Relaxed point defects in Nb12WO33 (C2)

Each is one defect in a periodic cell, named by the atoms that it adds and removes. Nearby atoms may have rearranged, and its site needn't be the most stable one. Unless it was free, the lattice is the bulk crystal's, which may come from another functional.

Mn in place of one Nb atom (MnNb71O198W6, charge -1, atomic moments summing to 2.8 μB), loosely relaxed in r2SCAN:
276
Lattice="11.2161 -9.555 0.0148 1.3762 -1.911 14.8926 -11.2161 -13.377 -0.0148" pbc="T T T"
W -0.005 -21.965 0.001
W -0.002 -18.147 -0.001
W 0.001 -14.328 0.003
W 0.009 -10.503 0.008
W 0.009 -6.682 0.002
W 0.005 -2.857 0.006
O -3.425 -17.218 0.092
O -3.42 -13.391 0.116
O 7.802 -11.464 0.129
O -3.413 -9.565 0.12
O 7.791 -7.653 0.097
O -3.406 -5.739 0.122
O 1.467 -19.116 0.271
O 1.47 -15.296 0.275
O -9.749 -13.377 0.26
O 1.475 -11.476 0.289
O 1.48 -7.652 0.275
O 1.474 -3.828 0.286
Nb -3.412 -19.147 0.644
Nb -3.411 -15.319 0.653
Nb 7.806 -13.391 0.678
Nb -3.405 -11.49 0.663
Nb 7.801 -9.562 0.678
Nb -3.405 -7.663 0.665
O -5.201 -15.291 1.196
O 6.02 -13.381 1.222
O -5.199 -11.466 1.202
O 6.019 -9.55 1.22
O -5.197 -7.646 1.206
O 6.016 -5.723 1.206
O -0.282 -17.161 1.449
O -0.285 -20.977 1.451
O 4.028 -15.294 1.528
O -7.189 -13.381 1.51
O -0.278 -13.343 1.453
O 4.039 -11.466 1.55
O -7.19 -9.561 1.508
O -0.265 -9.512 1.455
O 4.041 -7.654 1.543
O -0.269 -5.693 1.451
O 4.031 -3.828 1.535
O -0.278 -1.863 1.451
Nb 4.22 -17.205 2.047
Nb -6.995 -15.3 2.034
Nb -6.994 -11.474 2.033
Nb 4.22 -13.379 2.057
Nb 4.249 -9.565 2.124
Nb 4.228 -5.755 2.056
O -2.606 -19.107 2.29
O -2.607 -15.281 2.298
O -2.598 -11.45 2.305
O 8.611 -9.515 2.321
O -2.589 -7.625 2.303
O -2.585 -3.792 2.299
O 2.274 -17.182 2.572
O -8.937 -15.263 2.56
O 2.276 -13.368 2.58
O -8.939 -11.444 2.56
O 2.293 -9.535 2.595
O 2.287 -5.708 2.579
O 0.086 -22.884 3.418
Nb 0.642 -20.964 3.429
O 0.076 -19.065 3.41
Nb 0.643 -17.142 3.43
O 0.078 -15.247 3.414
Nb 0.644 -13.323 3.437
O 0.087 -11.424 3.416
Nb 0.656 -9.503 3.444
O 0.093 -7.601 3.418
Nb 0.65 -5.678 3.432
O 0.088 -3.776 3.41
Nb 0.644 -1.853 3.43
O 4.801 -17.217 3.745
O -6.409 -15.294 3.732
O 4.809 -13.379 3.75
O -6.412 -11.482 3.732
O 4.852 -9.567 3.797
O 4.828 -5.788 3.75
O -1.538 -20.981 4.023
O -1.547 -17.162 4.008
O -1.548 -13.341 4.014
O 9.678 -11.423 4.034
O -1.537 -9.519 4.017
O -1.534 -5.695 4.012
Nb -2.032 -19.067 4.256
Nb -2.037 -15.245 4.266
Nb -2.033 -11.422 4.274
Nb 9.184 -9.511 4.295
Nb -2.023 -7.604 4.271
Nb -2.023 -3.781 4.265
O -3.772 -19.087 4.819
O -3.771 -15.268 4.835
O 7.453 -13.358 4.836
O -3.769 -11.437 4.839
O -3.763 -7.63 4.831
O 7.458 -9.525 4.88
O 1.191 -20.973 5.188
O 1.199 -17.169 5.187
O 1.198 -13.347 5.192
O 1.214 -9.521 5.197
O 1.206 -5.688 5.188
O 1.197 -1.873 5.188
O -5.659 -17.224 5.45
O 5.563 -15.317 5.453
O -5.636 -13.399 5.458
O 5.587 -11.492 5.509
O -5.664 -9.58 5.452
O 5.596 -7.686 5.558
Nb 5.611 -17.286 5.686
Nb -5.617 -15.39 5.677
Nb 5.621 -13.466 5.692
Nb -5.619 -11.558 5.677
Nb 5.621 -5.845 5.694
Nb 5.69 -9.663 5.867
O -1.234 -19.066 6.008
O -1.217 -15.261 6.005
O -1.208 -11.44 6.009
O 9.977 -9.52 6.044
O -1.203 -7.617 6.007
O -1.209 -3.8 6.005
O 3.713 -17.197 6.347
O -7.507 -15.247 6.334
O 3.72 -13.373 6.334
O -7.516 -11.479 6.337
O 3.723 -5.712 6.326
O 3.746 -9.542 6.365
Nb -9.204 -15.243 7.034
Nb 2.036 -5.7 7.044
Nb 2.004 -21.014 7.051
Nb 2.022 -17.184 7.05
Nb 2.036 -13.356 7.051
O -9.76 -13.348 7.145
Nb 2.055 -9.529 7.059
O 1.473 -19.095 7.159
O 1.497 -15.268 7.156
O 1.512 -11.441 7.159
O 1.522 -7.614 7.155
O 1.5 -3.783 7.155
O -4.927 -15.32 7.446
O -4.926 -11.461 7.442
O -4.916 -7.644 7.437
O -4.92 -19.103 7.452
O 6.298 -13.415 7.454
O 6.349 -9.642 7.583
O -0.139 -17.173 7.748
O -0.127 -13.351 7.746
O -0.114 -9.527 7.749
O -0.108 -5.709 7.743
O -0.183 -21.006 7.764
O 11.054 -11.432 7.777
Nb -0.675 -19.097 7.852
Nb -0.663 -15.264 7.853
Nb -0.654 -11.435 7.859
Nb 10.439 -9.544 7.921
Nb -0.65 -7.617 7.857
Nb -0.658 -3.797 7.854
O -2.357 -19.132 8.576
O -2.351 -15.285 8.563
O 8.883 -13.369 8.584
O -2.341 -11.436 8.564
O 8.766 -9.596 8.624
O -2.331 -7.611 8.567
O 2.562 -20.99 8.897
O 2.575 -17.183 8.896
O -8.645 -15.252 8.881
O 2.595 -13.364 8.894
O 2.618 -9.53 8.897
O 2.611 -5.689 8.887
Nb -4.237 -19.342 9.235
Nb -4.238 -15.444 9.236
Nb -4.237 -11.55 9.232
Nb -4.234 -7.667 9.233
Nb 6.985 -13.344 9.257
O 7.012 -11.436 9.343
Mn 7.004 -9.654 9.308
O 6.998 -7.791 9.3
O -4.202 -17.266 9.389
O 7.014 -15.262 9.415
O -4.206 -13.39 9.385
O -4.203 -9.538 9.409
O 0.151 -22.898 9.71
O 0.165 -19.066 9.71
O 0.167 -15.248 9.714
O 0.188 -11.435 9.712
O 0.203 -7.619 9.706
O 0.192 -3.808 9.709
O 5.241 -9.592 10.012
O 5.131 -17.159 10.074
O -6.079 -15.275 10.055
O 5.144 -13.347 10.091
O -6.089 -11.434 10.051
O 5.163 -5.767 10.085
Nb 3.392 -20.983 10.632
Nb 3.398 -17.161 10.638
Nb -7.82 -15.254 10.617
Nb 3.407 -13.342 10.642
Nb 3.524 -9.535 10.6
Nb 3.414 -5.712 10.633
O 2.902 -19.078 10.889
O 2.905 -15.259 10.889
O -8.314 -13.344 10.867
O 2.953 -11.428 10.873
O 2.972 -7.628 10.864
O 2.927 -3.791 10.884
O -3.45 -19.204 11.136
O -3.437 -15.298 11.148
O 7.71 -9.593 11.085
O 7.791 -13.342 11.169
O -3.426 -11.462 11.153
O -3.419 -7.616 11.155
Nb 0.72 -22.886 11.461
O 1.276 -20.984 11.483
Nb 0.725 -19.056 11.461
O 1.281 -17.157 11.488
Nb 0.732 -15.23 11.466
O 1.302 -13.331 11.486
Nb 0.755 -11.401 11.465
O 1.34 -9.519 11.481
Nb 0.761 -7.617 11.46
O 1.323 -5.71 11.48
Nb 0.744 -3.788 11.463
O 1.284 -1.877 11.483
O -0.916 -19.087 12.311
O -0.904 -15.269 12.324
O 10.324 -13.383 12.333
O -0.887 -11.437 12.317
O 10.284 -9.539 12.303
O -0.879 -7.654 12.312
O 3.971 -21.013 12.594
O 3.973 -17.191 12.599
O -7.245 -15.268 12.581
O 3.975 -13.375 12.607
O 4.015 -9.543 12.58
O 3.979 -5.714 12.601
Nb -2.851 -19.133 12.842
Nb -2.825 -11.468 12.849
Nb 8.334 -9.572 12.781
Nb -2.82 -7.644 12.849
Nb -2.843 -15.296 12.85
Nb 8.382 -13.377 12.868
O -2.662 -21.039 13.329
O 1.635 -22.89 13.44
O 1.646 -19.07 13.442
O -2.657 -17.207 13.351
O 8.584 -15.292 13.387
O 1.649 -15.248 13.449
O -2.642 -13.38 13.365
O 8.563 -11.46 13.354
O 1.668 -11.431 13.449
O -2.645 -9.558 13.372
O 1.672 -7.607 13.446
O 1.663 -3.788 13.445
O -4.639 -19.101 13.673
O 6.588 -17.201 13.688
O -4.638 -15.283 13.675
O 6.588 -13.389 13.696
O -4.632 -11.468 13.671
O 6.587 -9.552 13.686
Nb 4.801 -17.219 14.235
Nb -6.43 -15.311 14.221
Nb 4.796 -13.395 14.245
Nb -6.42 -11.487 14.216
Nb 4.795 -9.59 14.24
Nb 4.787 -5.762 14.244
O -0.096 -21.027 14.608
O -0.094 -17.211 14.618
O -0.088 -13.383 14.625
O 11.125 -11.474 14.63
O -0.084 -9.563 14.617
O -0.084 -5.739 14.618
O 4.797 -19.12 14.774
O -6.422 -17.208 14.763
O 4.798 -15.297 14.785
O -6.422 -13.386 14.76
O 4.799 -11.477 14.771
O 4.803 -7.658 14.782

Sn in place of one Nb atom (Nb35O99SnW3, charge -1), loosely relaxed in r2SCAN:
138
Lattice="0 11.466 0 -11.2161 5.733 -0.0148 1.3762 5.733 14.8926" pbc="T T T"
W -0.001 4.777 0.001
O -3.414 1.894 0.126
O -3.419 5.717 0.128
O -3.414 9.539 0.124
O -9.75 5.721 0.27
O -9.747 9.542 0.266
O -9.748 13.362 0.262
Nb -3.414 3.791 0.66
Nb -3.412 7.616 0.66
Nb -3.403 11.436 0.679
O -5.208 3.815 1.197
O -5.207 7.641 1.198
O -5.208 11.462 1.197
O -0.286 1.95 1.442
O -0.287 5.768 1.442
O -0.285 9.589 1.442
O -7.195 5.721 1.514
O -7.194 9.543 1.509
O -7.195 13.366 1.509
Nb -7.002 7.628 2.026
Nb -6.997 11.45 2.03
Nb -7.003 15.27 2.026
O -2.603 3.841 2.297
O -2.601 7.647 2.296
O -2.602 11.474 2.306
O -8.945 7.653 2.541
O -8.946 11.476 2.541
O -8.945 15.298 2.542
O 0.088 3.857 3.401
Nb -10.576 7.691 3.406
O 0.088 7.682 3.4
Nb -10.572 11.514 3.411
O 0.082 11.503 3.4
Nb -10.576 15.338 3.406
O -6.416 7.614 3.723
O -6.425 11.442 3.726
O -6.414 15.262 3.723
O -1.537 5.763 3.988
O -1.534 9.577 4.004
O -1.533 13.417 4.003
Nb -2.019 3.853 4.262
Nb -2.018 7.678 4.262
Nb -2.006 11.499 4.318
O -3.762 7.66 4.823
O -3.781 11.479 4.815
O -3.763 15.286 4.823
O -10.002 7.67 5.156
O -10.018 11.499 5.161
O -10.001 15.329 5.156
O -5.636 5.689 5.428
O -5.657 9.505 5.43
O -5.66 13.334 5.439
Nb -5.597 7.528 5.655
Nb -5.584 11.345 5.67
Nb -5.598 15.168 5.657
O -1.217 3.888 5.998
O -1.212 7.635 5.996
O -1.245 11.496 5.994
O -7.488 7.63 6.316
O -7.501 11.468 6.293
O -7.488 15.306 6.313
Nb -9.173 11.486 7.027
Nb -9.183 15.295 7.022
Nb -9.183 19.146 7.023
O -9.7 9.58 7.12
O -9.695 13.399 7.12
O -9.732 17.224 7.14
O -4.919 7.604 7.437
O -4.97 11.42 7.446
O -4.921 15.25 7.439
O -0.112 5.756 7.737
O -0.093 9.528 7.728
O -0.097 13.45 7.728
Nb -0.663 3.839 7.853
Nb -0.659 7.669 7.851
Sn -0.548 11.487 7.865
O -2.355 7.687 8.549
O -2.387 11.452 8.547
O -2.357 15.246 8.553
O -8.629 11.495 8.865
O -8.624 15.322 8.866
O -8.631 19.137 8.867
Nb -4.238 7.549 9.225
Nb -4.121 11.352 9.191
Nb -4.245 15.173 9.229
O -4.171 17.163 9.431
O -4.267 9.504 9.476
O -4.268 13.34 9.459
O 0.166 7.643 9.718
O 0.162 15.353 9.718
O 0.141 11.5 9.753
O -6.09 7.597 10.05
O -6.072 11.478 10.044
O -6.085 15.344 10.054
Nb -7.778 11.499 10.601
Nb -7.824 15.324 10.616
Nb -7.824 19.139 10.615
O -8.296 9.583 10.856
O -8.297 13.411 10.856
O -8.324 17.229 10.869
O -3.418 7.616 11.153
O -3.446 11.447 11.172
O -3.42 15.26 11.151
Nb 0.737 7.682 11.465
O -9.921 11.502 11.49
Nb 0.721 11.513 11.482
O -9.931 15.319 11.471
Nb 0.737 15.343 11.465
O -9.931 19.151 11.473
O -0.895 7.658 12.333
O -0.895 15.296 12.332
O -0.907 11.476 12.355
O -7.24 11.475 12.579
O -7.245 15.299 12.577
O -7.244 19.12 12.576
Nb -2.833 7.624 12.852
Nb -2.846 11.449 12.862
Nb -2.833 15.273 12.852
O -2.654 9.541 13.37
O -9.552 13.414 13.433
O -2.654 13.367 13.371
O -9.556 17.235 13.433
O -2.652 17.186 13.363
O -9.553 21.057 13.433
O -4.64 11.461 13.7
O -4.638 15.282 13.674
O -4.637 19.105 13.675
Nb -6.436 11.438 14.219
Nb -6.427 15.262 14.216
Nb -6.428 19.082 14.216
O -0.095 9.543 14.613
O -0.095 13.365 14.61
O -0.095 17.189 14.61
O -6.427 17.184 14.748
O -6.428 13.363 14.754
O -6.429 21.004 14.754
W 1.374 6.691 14.891
W 1.376 14.332 14.89

Sn in place of one Nb atom (Nb35O99SnW3, charge +1), loosely relaxed in r2SCAN:
138
Lattice="0 11.466 0 -11.2161 5.733 -0.0148 1.3762 5.733 14.8926" pbc="T T T"
W -0.002 0.919 0.012
W -0.009 8.568 0.005
W -11.213 10.479 -0.007
O -3.436 1.818 0.086
O -3.435 5.662 0.122
O -3.437 9.485 0.094
O -9.739 5.699 0.284
O -9.737 9.513 0.254
O -9.74 13.354 0.262
Nb -3.402 11.36 0.65
Nb -3.411 3.706 0.653
Nb -3.408 7.574 0.679
O -5.2 3.761 1.201
O -5.211 11.42 1.204
O -5.194 7.601 1.258
O -0.266 1.92 1.454
O -0.25 5.735 1.459
O -7.192 9.567 1.492
O -0.284 9.562 1.451
O -7.187 13.361 1.525
O -7.157 5.759 1.588
Nb -6.989 11.488 2.016
Nb -6.999 15.32 2.022
Nb -6.976 7.72 2.096
O -2.603 3.75 2.298
O -2.591 7.607 2.314
O -2.632 11.405 2.3
O -8.909 7.622 2.6
O -8.903 11.443 2.598
O -8.935 15.268 2.558
O 0.086 3.837 3.424
Nb -10.568 7.672 3.425
O 0.086 7.66 3.42
Nb -10.561 11.494 3.433
O 0.076 11.483 3.411
Nb -10.572 15.316 3.407
O -6.406 15.299 3.726
O -6.373 8.071 3.783
O -6.358 11.471 3.769
O -1.54 5.75 4.015
O -1.533 9.573 4.019
O -1.541 13.393 4.021
Nb -2.035 3.865 4.256
Nb -2.025 7.69 4.28
Nb -2.022 11.505 4.284
O -3.774 7.814 4.835
O -3.774 11.569 4.84
O -3.776 15.429 4.819
O -10.019 7.627 5.181
O -10.01 11.464 5.184
O -10.014 15.285 5.169
O -5.735 5.966 5.26
O -5.624 13.578 5.545
Nb -5.633 11.771 5.583
Nb -5.627 15.64 5.603
Nb -5.582 7.962 5.707
O -1.233 3.815 6.012
O -1.219 7.626 6.016
O -1.235 11.455 6.017
O -5.42 9.785 6.06
O -7.485 7.801 6.31
O -7.482 11.544 6.316
O -7.492 15.408 6.314
Nb -9.185 15.302 7.011
Nb -9.173 19.127 7.033
O -9.723 9.554 7.141
Nb -9.168 11.473 7.052
O -9.709 13.375 7.145
O -9.712 17.201 7.144
O -4.931 7.34 7.422
O -4.933 15.67 7.395
O -4.892 12.038 7.561
O -0.139 9.538 7.747
O -0.116 13.364 7.746
Nb -0.672 3.782 7.846
O -0.129 5.71 7.751
Nb -0.653 7.608 7.866
Nb -0.663 11.442 7.876
O -4.537 13.194 8.489
O -2.349 7.523 8.569
O -2.327 11.447 8.606
O -2.368 15.113 8.574
O -8.586 11.454 8.875
O -8.616 15.281 8.869
O -8.609 19.099 8.871
O -4.295 9.455 9.115
Nb -4.27 15.323 9.14
Nb -4.255 7.614 9.174
Sn -4.176 11.372 9.39
O -4.122 17.074 9.561
O 0.179 7.64 9.714
O 0.194 11.452 9.72
O 0.18 15.288 9.698
O -6.05 15.093 10.035
O -6.061 7.519 10.059
O -6.05 11.438 10.122
Nb -7.795 11.427 10.642
Nb -7.809 15.232 10.596
Nb -7.808 19.062 10.622
O -8.283 9.531 10.864
O -8.301 13.352 10.873
O -8.281 17.168 10.865
O -3.457 7.665 11.116
O -3.496 14.801 11.055
O -3.423 11.515 11.2
Nb 0.731 7.639 11.475
O -9.915 11.45 11.465
Nb 0.744 11.458 11.475
O -9.908 15.271 11.472
Nb 0.725 15.284 11.454
O -9.916 19.098 11.464
O -0.911 7.614 12.314
O -0.897 11.427 12.327
O -0.942 15.259 12.26
O -7.236 11.475 12.615
O -7.239 15.292 12.568
O -7.237 19.118 12.584
Nb -2.883 15.137 12.745
Nb -2.856 7.532 12.815
Nb -2.814 11.374 12.921
O -2.699 17.096 13.243
O -2.65 9.482 13.36
O -2.639 13.312 13.401
O -9.566 13.367 13.439
O -9.558 17.203 13.439
O -9.596 21.023 13.429
O -4.644 15.263 13.617
O -4.629 11.437 13.698
O -4.638 19.089 13.671
Nb -6.42 11.463 14.25
Nb -6.43 15.265 14.206
Nb -6.425 19.097 14.224
O -0.096 9.511 14.628
O -0.096 13.315 14.637
O -0.102 17.15 14.625
O -6.394 13.375 14.794
O -6.407 17.186 14.779
O -6.406 21.016 14.787

Sn in place of one Nb atom (Nb35O99SnW3, charge +3), loosely relaxed in r2SCAN:
138
Lattice="0 11.466 0 -11.2161 5.733 -0.0148 1.3762 5.733 14.8926" pbc="T T T"
W -11.211 6.661 -0.002
W -0.004 8.579 0.003
W -11.208 10.488 -0.007
O -3.429 1.828 0.089
O -3.427 5.675 0.137
O -3.43 9.507 0.096
O -9.738 9.51 0.233
O -9.739 5.697 0.27
O -9.744 13.352 0.251
Nb -3.406 3.711 0.663
Nb -3.402 7.596 0.693
Nb -3.392 11.38 0.659
O -5.192 3.762 1.21
O -5.215 11.429 1.187
O -5.188 7.613 1.255
O -0.253 1.923 1.462
O -0.238 5.73 1.473
O -7.203 9.55 1.461
O -0.275 9.565 1.462
O -7.202 13.368 1.496
O -7.15 5.75 1.584
Nb -7.016 11.478 1.914
Nb -6.984 15.309 2.041
Nb -6.972 7.703 2.09
O -2.588 3.76 2.31
O -2.574 7.617 2.325
O -2.656 11.42 2.327
O -8.905 7.62 2.604
O -8.907 11.444 2.586
O -8.927 15.277 2.571
Nb -10.563 7.671 3.423
O 0.099 7.659 3.438
Nb -10.554 11.493 3.432
O 0.07 11.482 3.425
Nb -10.572 15.315 3.395
O 0.097 3.836 3.451
O -6.395 11.458 3.704
O -6.395 15.264 3.743
O -6.367 8.042 3.777
O -1.525 5.746 4.037
O -1.532 9.572 4.034
O -1.537 13.39 4.04
Nb -2.041 3.856 4.254
Nb -2.026 7.683 4.286
Nb -2.018 11.498 4.299
O -3.771 7.78 4.848
O -3.775 15.395 4.84
O -3.768 11.557 4.9
O -10.027 7.615 5.19
O -9.964 11.459 5.186
O -10.026 15.291 5.177
O -5.746 5.927 5.279
Nb -5.691 11.723 5.446
O -5.622 13.534 5.593
Nb -5.613 15.61 5.639
Nb -5.587 7.936 5.694
O -1.239 3.821 6.028
O -1.205 7.625 6.022
O -5.448 9.767 6.009
O -1.226 11.448 6.031
O -7.485 7.782 6.315
O -7.489 15.373 6.33
O -7.453 11.532 6.376
Nb -9.193 15.291 6.99
Nb -9.172 19.119 7.024
O -9.743 9.547 7.146
Nb -9.175 11.462 7.065
O -9.719 13.367 7.15
O -9.726 17.193 7.156
O -4.927 7.329 7.425
O -4.915 15.719 7.442
O -4.9 11.966 7.552
O -0.143 5.695 7.757
O -0.16 9.538 7.763
O -0.121 13.358 7.751
Nb -0.698 3.763 7.855
Nb -0.662 7.604 7.875
Nb -0.667 11.445 7.898
O -4.644 13.112 8.307
O -2.356 7.526 8.576
O -2.371 11.534 8.578
O -2.416 15.014 8.571
O -8.599 11.443 8.881
O -8.624 15.276 8.863
O -8.628 19.092 8.869
O -4.308 9.503 9.066
Nb -4.262 7.677 9.16
Nb -4.249 15.447 9.206
Sn -4.15 11.388 9.465
O 0.189 7.628 9.708
O 0.166 11.443 9.726
O 0.147 15.298 9.7
O -4.077 17.152 9.686
O -6.06 7.54 10.044
O -6.029 15.01 9.979
O -6.045 11.506 10.073
Nb -7.797 15.221 10.569
Nb -7.805 19.061 10.61
Nb -7.787 11.431 10.653
O -8.281 9.535 10.838
O -8.268 17.158 10.841
O -8.302 13.348 10.858
O -3.461 7.793 11.116
O -3.499 14.812 11.072
O -3.399 11.592 11.238
O -9.904 11.448 11.448
O -9.894 15.268 11.449
O -9.918 19.095 11.443
Nb 0.732 7.638 11.477
Nb 0.752 11.453 11.486
Nb 0.726 15.281 11.455
O -0.91 7.613 12.307
O -0.883 11.414 12.337
O -0.935 15.26 12.265
O -7.22 15.282 12.533
O -7.215 11.458 12.595
O -7.253 19.128 12.568
Nb -2.862 7.57 12.803
Nb -2.877 15.165 12.764
Nb -2.794 11.403 12.967
O -2.704 17.116 13.225
O -2.637 9.498 13.385
O -2.62 13.331 13.429
O -9.567 13.364 13.427
O -9.555 17.205 13.428
O -9.597 21.025 13.417
O -4.642 15.257 13.627
O -4.62 11.432 13.709
O -4.645 19.09 13.663
Nb -6.413 11.452 14.248
Nb -6.433 15.24 14.186
Nb -6.43 19.112 14.203
O -0.086 9.516 14.637
O -0.085 13.321 14.647
O -0.096 17.154 14.643
O -6.401 13.361 14.782
O -6.412 17.182 14.761
O -6.41 21.016 14.785

Sn in place of one Nb atom (Nb35O99SnW3, atomic moments summing to 0.8 μB), loosely relaxed in r2SCAN:
138
Lattice="0 11.466 0 -11.2161 5.733 -0.0148 1.3762 5.733 14.8926" pbc="T T T"
W -0.003 0.95 0.002
W -0.001 4.771 0.002
W -0.002 8.592 0
O -3.419 1.887 0.113
O -3.421 5.71 0.12
O -3.419 9.533 0.114
O -9.749 5.715 0.276
O -9.745 9.535 0.268
O -9.746 13.359 0.265
Nb -3.405 3.78 0.666
Nb -3.407 7.612 0.667
Nb -3.405 11.428 0.664
O -5.2 3.811 1.202
O -5.202 7.634 1.2
O -5.2 11.456 1.196
O -0.287 1.944 1.444
O -0.282 5.763 1.445
O -0.283 9.582 1.445
O -7.185 5.716 1.528
O -7.184 9.542 1.517
O -7.184 13.357 1.516
Nb -7 7.628 2.02
Nb -6.989 11.445 2.039
Nb -6.998 15.262 2.022
O -2.595 3.821 2.302
O -2.598 7.648 2.303
O -2.594 11.467 2.295
O -8.937 7.651 2.546
O -8.932 11.469 2.554
O -8.935 15.287 2.55
O 0.088 3.852 3.402
Nb -10.569 7.686 3.407
O 0.088 7.674 3.402
Nb -10.566 11.508 3.41
O 0.092 11.496 3.395
Nb -10.569 15.33 3.408
O -6.409 7.652 3.727
O -6.392 11.445 3.736
O -6.405 15.23 3.729
O -1.536 5.756 4.01
O -1.533 9.577 4.007
O -1.532 13.403 4.007
Nb -2.016 3.849 4.269
Nb -2.016 7.671 4.27
Nb -2.013 11.493 4.273
O -3.758 7.648 4.832
O -3.756 11.475 4.818
O -3.758 15.295 4.829
O -10.007 7.665 5.161
O -10.019 11.491 5.164
O -10.01 15.316 5.163
O -5.648 5.698 5.394
O -5.616 9.51 5.478
O -5.612 13.347 5.498
Nb -5.61 7.547 5.64
Nb -5.607 15.212 5.647
Nb -5.581 11.384 5.691
O -1.198 3.841 6.001
O -1.196 7.665 6.001
O -1.193 11.486 5.992
O -7.487 7.642 6.321
O -7.494 11.466 6.301
O -7.489 15.29 6.317
Nb -9.174 11.479 7.026
Nb -9.186 15.302 7.025
Nb -9.186 19.123 7.025
O -9.707 9.57 7.127
O -9.706 13.395 7.128
O -9.705 17.216 7.13
O -4.925 7.565 7.425
O -4.929 11.422 7.424
O -4.928 15.34 7.424
O -0.115 5.748 7.74
O -0.124 9.566 7.743
O -0.124 13.396 7.742
Nb -0.653 3.838 7.855
Nb -0.652 7.652 7.855
Nb -0.663 11.478 7.861
O -2.342 7.612 8.548
O -2.327 11.472 8.548
O -2.343 15.328 8.55
O -8.635 11.486 8.866
O -8.637 15.311 8.872
O -8.64 19.13 8.872
Nb -4.232 7.634 9.237
Nb -4.234 15.271 9.23
O -4.232 9.512 9.283
Sn -4.211 11.461 9.312
O -4.237 13.407 9.278
O -4.204 17.195 9.416
O 0.172 7.669 9.713
O 0.182 11.49 9.717
O 0.172 15.309 9.712
O -6.089 7.636 10.052
O -6.097 11.48 10.076
O -6.087 15.32 10.054
Nb -7.818 11.49 10.616
Nb -7.824 15.314 10.614
Nb -7.825 19.132 10.614
O -8.311 9.575 10.867
O -8.311 13.403 10.867
O -8.313 17.222 10.873
O -3.442 7.661 11.144
O -3.443 15.237 11.143
O -3.431 11.447 11.177
Nb 0.726 7.684 11.47
O -9.938 11.494 11.475
Nb 0.726 11.505 11.472
O -9.933 15.315 11.479
Nb 0.726 15.326 11.469
O -9.933 19.139 11.48
O -0.912 7.65 12.325
O -0.906 11.469 12.334
O -0.912 15.288 12.324
O -7.254 11.467 12.592
O -7.247 15.287 12.58
O -7.246 19.116 12.58
Nb -2.847 7.622 12.857
Nb -2.84 11.443 12.881
Nb -2.848 15.263 12.853
O -2.66 17.181 13.35
O -2.655 9.534 13.37
O -9.562 13.405 13.432
O -2.656 13.361 13.37
O -9.558 17.228 13.436
O -9.565 21.051 13.433
O -4.644 11.454 13.689
O -4.64 15.275 13.676
O -4.64 19.1 13.677
Nb -6.439 11.432 14.224
Nb -6.437 15.256 14.218
Nb -6.437 19.074 14.218
O -0.098 9.539 14.614
O -0.097 13.357 14.615
O -0.096 17.181 14.61
O -6.423 13.358 14.766
O -6.424 17.178 14.756
O -6.423 20.998 14.767
